Relaxed structures from a DFT study of MoO((CH3)3CN) adsorbed on Mo(110)

They can include metastable forms and reference structures, such as a clean host or a free molecule. Learned potentials proposed many of the starting structures, and made any amorphous part.

A slab (C4H9Mo65NO), relaxed in rev-vdW-DF2 with the first 32 atoms held:
80
Lattice="10.9074 0 0 -3.6358 10.2836 0 0 0 25" pbc="T T F"
Mo 0 0 6
Mo 2.727 0 6
Mo 5.454 0 6
Mo 8.181 0 6
Mo -0.909 2.571 6
Mo 1.818 2.571 6
Mo 4.545 2.571 6
Mo 7.272 2.571 6
Mo -1.818 5.142 6
Mo 0.909 5.142 6
Mo 3.636 5.142 6
Mo 6.363 5.142 6
Mo -2.727 7.713 6
Mo 0 7.713 6
Mo 2.727 7.713 6
Mo 5.454 7.713 6
Mo 0.909 1.285 8.226
Mo 3.636 1.285 8.226
Mo 6.363 1.285 8.226
Mo 9.089 1.285 8.226
Mo 0 3.856 8.226
Mo 2.727 3.856 8.226
Mo 5.454 3.856 8.226
Mo 8.181 3.856 8.226
Mo -0.909 6.427 8.226
Mo 1.818 6.427 8.226
Mo 4.545 6.427 8.226
Mo 7.272 6.427 8.226
Mo -1.818 8.998 8.226
Mo 0.909 8.998 8.226
Mo 3.636 8.998 8.226
Mo 6.363 8.998 8.226
Mo 5.477 0.006 10.432
Mo 9.988 2.541 10.434
Mo 9.078 5.129 10.434
Mo 2.739 7.742 10.449
Mo -3.627 10.278 10.449
Mo 8.187 0 10.464
Mo 1.807 2.562 10.474
Mo 4.55 2.57 10.459
Mo 7.268 2.573 10.462
Mo 0.898 5.136 10.463
Mo 3.646 5.14 10.463
Mo 6.366 5.147 10.458
Mo -2.713 7.705 10.482
Mo 0.01 7.713 10.496
Mo 5.464 7.715 10.467
Mo -0.906 10.277 10.478
Mo 3.732 1.233 12.571
Mo 6.369 1.242 12.606
Mo 9.088 1.28 12.565
Mo 5.429 3.847 12.62
Mo -0.111 3.896 12.601
Mo 8.177 3.889 12.601
Mo 4.583 6.395 12.626
Mo 7.292 6.428 12.603
Mo 3.597 8.957 12.589
Mo 6.385 9.018 12.601
Mo 0.97 1.345 12.69
Mo 2.818 3.778 12.706
Mo 1.892 6.359 12.658
Mo 0.893 8.935 12.695
Mo -1.894 9.093 12.667
Mo -0.896 6.471 12.763
O 1.281 3.117 13.984
N -0.58 8.165 14.007
Mo 0.98 5.102 14.503
H 1.236 6.968 15.374
C -0.527 8.208 15.489
H 3.281 0.089 15.597
H 1.216 9.53 15.585
H -2.469 7.245 15.723
H -2.526 9.025 15.738
H -0.383 6.079 15.874
C 0.271 6.982 15.979
C 0.181 9.484 15.966
C -1.945 8.15 16.07
H 0.57 7.054 17.035
H 0.211 9.525 17.066
H -1.913 8.148 17.171

A slab (C4H9Mo65NO), relaxed in rev-vdW-DF2 with the first 32 atoms held:
80
Lattice="10.9074 0 0 -3.6358 10.2836 0 0 0 25" pbc="T T F"
Mo 0 0 6
Mo 2.727 0 6
Mo 5.454 0 6
Mo 8.181 0 6
Mo -0.909 2.571 6
Mo 1.818 2.571 6
Mo 4.545 2.571 6
Mo 7.272 2.571 6
Mo -1.818 5.142 6
Mo 0.909 5.142 6
Mo 3.636 5.142 6
Mo 6.363 5.142 6
Mo -2.727 7.713 6
Mo 0 7.713 6
Mo 2.727 7.713 6
Mo 5.454 7.713 6
Mo 0.909 1.285 8.226
Mo 3.636 1.285 8.226
Mo 6.363 1.285 8.226
Mo 9.089 1.285 8.226
Mo 0 3.856 8.226
Mo 2.727 3.856 8.226
Mo 5.454 3.856 8.226
Mo 8.181 3.856 8.226
Mo -0.909 6.427 8.226
Mo 1.818 6.427 8.226
Mo 4.545 6.427 8.226
Mo 7.272 6.427 8.226
Mo -1.818 8.998 8.226
Mo 0.909 8.998 8.226
Mo 3.636 8.998 8.226
Mo 6.363 8.998 8.226
Mo -1.793 5.157 10.442
Mo 4.497 10.233 10.402
Mo 1.805 10.268 10.447
Mo 2.711 0.014 10.476
Mo 7.276 2.545 10.471
Mo -0.884 2.599 10.459
Mo 1.806 2.581 10.505
Mo 4.559 2.562 10.482
Mo 3.643 5.133 10.463
Mo 6.368 5.131 10.471
Mo 0.936 5.154 10.455
Mo -2.727 7.718 10.454
Mo -0.004 7.723 10.469
Mo 2.721 7.695 10.468
Mo 5.456 7.691 10.46
Mo -3.628 10.271 10.454
Mo 9.088 1.135 12.5
Mo 3.654 1.276 12.591
Mo -0.905 6.411 12.588
Mo 1.81 6.433 12.576
Mo 4.562 6.413 12.604
Mo 7.273 6.478 12.608
Mo 6.416 8.934 12.631
Mo 0.937 9.035 12.605
Mo 3.629 9.018 12.565
Mo -1.838 9.057 12.618
Mo 6.403 1.317 12.731
Mo 2.796 3.837 12.65
Mo -0.056 3.87 12.699
Mo 5.431 3.915 12.662
Mo 8.168 3.92 12.678
Mo 0.932 1.311 12.806
O 6.833 2.904 13.952
Mo 9.283 2.492 14.407
N 0.399 2.579 14.424
H 3.073 3.154 14.809
H 2.073 4.67 15.076
C 2.354 3.683 15.487
H 2.225 0.937 15.627
C 1.118 2.814 15.712
C 1.528 1.458 16.304
H -0.167 4.5 16.256
H 0.647 0.812 16.439
H 2.922 3.857 16.415
C 0.176 3.545 16.685
H -0.707 2.922 16.927
H 2.021 1.593 17.28
H 0.685 3.755 17.639

A slab (C4H9Mo65NO), relaxed in rev-vdW-DF2 with the first 32 atoms held:
80
Lattice="10.9074 0 0 -3.6358 10.2836 0 0 0 25" pbc="T T F"
Mo 0 0 6
Mo 2.727 0 6
Mo 5.454 0 6
Mo 8.181 0 6
Mo -0.909 2.571 6
Mo 1.818 2.571 6
Mo 4.545 2.571 6
Mo 7.272 2.571 6
Mo -1.818 5.142 6
Mo 0.909 5.142 6
Mo 3.636 5.142 6
Mo 6.363 5.142 6
Mo -2.727 7.713 6
Mo 0 7.713 6
Mo 2.727 7.713 6
Mo 5.454 7.713 6
Mo 0.909 1.285 8.226
Mo 3.636 1.285 8.226
Mo 6.363 1.285 8.226
Mo 9.089 1.285 8.226
Mo 0 3.856 8.226
Mo 2.727 3.856 8.226
Mo 5.454 3.856 8.226
Mo 8.181 3.856 8.226
Mo -0.909 6.427 8.226
Mo 1.818 6.427 8.226
Mo 4.545 6.427 8.226
Mo 7.272 6.427 8.226
Mo -1.818 8.998 8.226
Mo 0.909 8.998 8.226
Mo 3.636 8.998 8.226
Mo 6.363 8.998 8.226
Mo 5.455 0.001 10.45
Mo 1.783 2.539 10.429
Mo 4.534 2.549 10.432
Mo -2.704 7.719 10.438
Mo 5.484 7.746 10.435
Mo -0.001 0.004 10.461
Mo 8.174 0.016 10.463
Mo 7.25 2.587 10.478
Mo 9.976 2.58 10.451
Mo 0.914 5.125 10.479
Mo 3.646 5.142 10.468
Mo 9.085 5.14 10.48
Mo 6.35 5.164 10.492
Mo 0.017 7.702 10.471
Mo 2.739 7.721 10.457
Mo -0.904 10.269 10.462
Mo 0.905 1.274 12.559
Mo 3.669 1.259 12.602
Mo 6.353 1.341 12.611
Mo 9.096 1.319 12.611
Mo 2.727 3.709 12.577
Mo 8.297 3.822 12.628
Mo -1.041 6.476 12.598
Mo 0.91 8.946 12.61
Mo -1.827 8.976 12.61
Mo 3.605 9.041 12.613
Mo 6.36 9.023 12.566
Mo 0.009 3.914 12.72
Mo 5.465 3.89 12.726
Mo 1.801 6.397 12.703
Mo 7.242 6.386 12.693
Mo 4.574 6.598 12.666
O 1.498 4.711 13.992
N 5.773 5.511 14.18
Mo 3.627 5.142 14.337
H 8.259 4.827 15.176
H 7.56 7.267 15.418
H 7.084 3.523 15.54
C 6.248 5.538 15.62
C 7.397 4.545 15.811
H 5.872 7.674 15.815
C 6.682 6.954 16.008
H 4.676 4.11 16.21
C 5.076 5.106 16.518
H 4.269 5.874 16.539
H 7.744 4.543 16.857
H 6.951 6.995 17.075
H 5.386 4.982 17.567

A slab (C4H9Mo65NO), relaxed in rev-vdW-DF2 with the first 32 atoms held:
80
Lattice="10.9074 0 0 -3.6358 10.2836 0 0 0 25" pbc="T T F"
Mo 0 0 6
Mo 2.727 0 6
Mo 5.454 0 6
Mo 8.181 0 6
Mo -0.909 2.571 6
Mo 1.818 2.571 6
Mo 4.545 2.571 6
Mo 7.272 2.571 6
Mo -1.818 5.142 6
Mo 0.909 5.142 6
Mo 3.636 5.142 6
Mo 6.363 5.142 6
Mo -2.727 7.713 6
Mo 0 7.713 6
Mo 2.727 7.713 6
Mo 5.454 7.713 6
Mo 0.909 1.285 8.226
Mo 3.636 1.285 8.226
Mo 6.363 1.285 8.226
Mo 9.089 1.285 8.226
Mo 0 3.856 8.226
Mo 2.727 3.856 8.226
Mo 5.454 3.856 8.226
Mo 8.181 3.856 8.226
Mo -0.909 6.427 8.226
Mo 1.818 6.427 8.226
Mo 4.545 6.427 8.226
Mo 7.272 6.427 8.226
Mo -1.818 8.998 8.226
Mo 0.909 8.998 8.226
Mo 3.636 8.998 8.226
Mo 6.363 8.998 8.226
Mo 1.824 2.599 10.442
Mo 5.444 7.696 10.448
Mo 4.513 10.222 10.402
Mo 2.715 0.002 10.471
Mo -0.891 2.604 10.459
Mo 4.55 2.573 10.454
Mo 7.257 2.574 10.454
Mo -1.804 5.134 10.505
Mo 3.647 5.142 10.469
Mo 6.381 5.132 10.476
Mo 0.913 5.171 10.454
Mo -0.011 7.716 10.464
Mo 2.712 7.701 10.469
Mo 8.168 7.723 10.482
Mo 1.797 10.278 10.46
Mo 7.246 10.279 10.472
Mo 8.949 1.233 12.499
Mo 3.683 1.303 12.608
Mo 6.284 1.314 12.63
Mo 2.709 3.855 12.588
Mo 5.515 3.857 12.617
Mo 1.826 6.421 12.577
Mo 7.26 6.443 12.593
Mo -0.949 6.486 12.644
Mo 4.571 6.466 12.605
Mo 0.889 9.009 12.604
Mo 3.656 8.998 12.565
Mo 0.974 1.295 12.678
Mo 0.03 3.809 12.701
Mo -1.755 8.995 12.665
Mo 6.379 9.047 12.731
Mo 8.198 3.888 12.806
O -3.176 9.982 13.953
Mo 10.161 1.87 14.407
N -1.344 3.803 14.427
H -1.55 6.53 14.836
H 0.168 5.989 15.17
C -0.871 5.976 15.537
H 7.429 5.098 15.563
C -1.375 4.546 15.723
H 0.575 3.767 16.345
C 8.094 4.559 16.258
H 7.709 3.533 16.361
H -0.912 6.556 16.473
C -0.456 3.828 16.727
H -0.825 2.805 16.939
H 8.049 5.056 17.24
H -0.438 4.36 17.691

A slab (C4H9Mo65NO), relaxed in rev-vdW-DF2 with the first 32 atoms held:
80
Lattice="10.9074 0 0 -3.6358 10.2836 0 0 0 25" pbc="T T F"
Mo 0 0 6
Mo 2.727 0 6
Mo 5.454 0 6
Mo 8.181 0 6
Mo -0.909 2.571 6
Mo 1.818 2.571 6
Mo 4.545 2.571 6
Mo 7.272 2.571 6
Mo -1.818 5.142 6
Mo 0.909 5.142 6
Mo 3.636 5.142 6
Mo 6.363 5.142 6
Mo -2.727 7.713 6
Mo 0 7.713 6
Mo 2.727 7.713 6
Mo 5.454 7.713 6
Mo 0.909 1.285 8.226
Mo 3.636 1.285 8.226
Mo 6.363 1.285 8.226
Mo 9.089 1.285 8.226
Mo 0 3.856 8.226
Mo 2.727 3.856 8.226
Mo 5.454 3.856 8.226
Mo 8.181 3.856 8.226
Mo -0.909 6.427 8.226
Mo 1.818 6.427 8.226
Mo 4.545 6.427 8.226
Mo 7.272 6.427 8.226
Mo -1.818 8.998 8.226
Mo 0.909 8.998 8.226
Mo 3.636 8.998 8.226
Mo 6.363 8.998 8.226
Mo 2.716 0.003 10.439
Mo -0.897 2.612 10.425
Mo 1.825 2.572 10.44
Mo 7.27 2.565 10.441
Mo -0.004 7.741 10.447
Mo -3.63 10.28 10.444
Mo 4.54 2.58 10.453
Mo 3.642 5.144 10.462
Mo 6.362 5.134 10.491
Mo -1.808 5.161 10.477
Mo 0.911 5.162 10.479
Mo -2.723 7.709 10.474
Mo 2.738 7.708 10.479
Mo 5.45 7.71 10.464
Mo 1.808 10.26 10.457
Mo 4.51 10.268 10.469
Mo 0.824 8.953 12.549
Mo 0.971 1.278 12.602
Mo 3.553 1.313 12.6
Mo 6.222 1.337 12.631
Mo 9.213 1.293 12.602
Mo 0.041 3.819 12.63
Mo 2.734 3.878 12.603
Mo 1.823 6.443 12.59
Mo 4.532 6.458 12.631
Mo 7.17 6.46 12.626
Mo -1.829 8.954 12.622
Mo 6.384 8.982 12.615
Mo 8.13 3.795 12.715
Mo 5.439 3.852 12.661
Mo -0.963 6.359 12.671
Mo 3.719 9.059 12.744
N -1.329 4.748 13.966
O 6.64 0.056 14.216
Mo 7.931 1.532 14.532
H 9.639 2.572 15.438
C -1.349 4.743 15.452
H 7.612 5.725 15.542
H 0.471 5.917 15.625
H 7.935 3.34 15.72
H 0.748 4.159 15.656
H -1.903 6.836 15.672
C 9.036 3.375 15.944
C 0.071 4.959 15.994
C 8.625 5.846 15.968
H 9.156 3.243 17.03
H 0.067 4.98 17.095
H 8.548 5.814 17.066
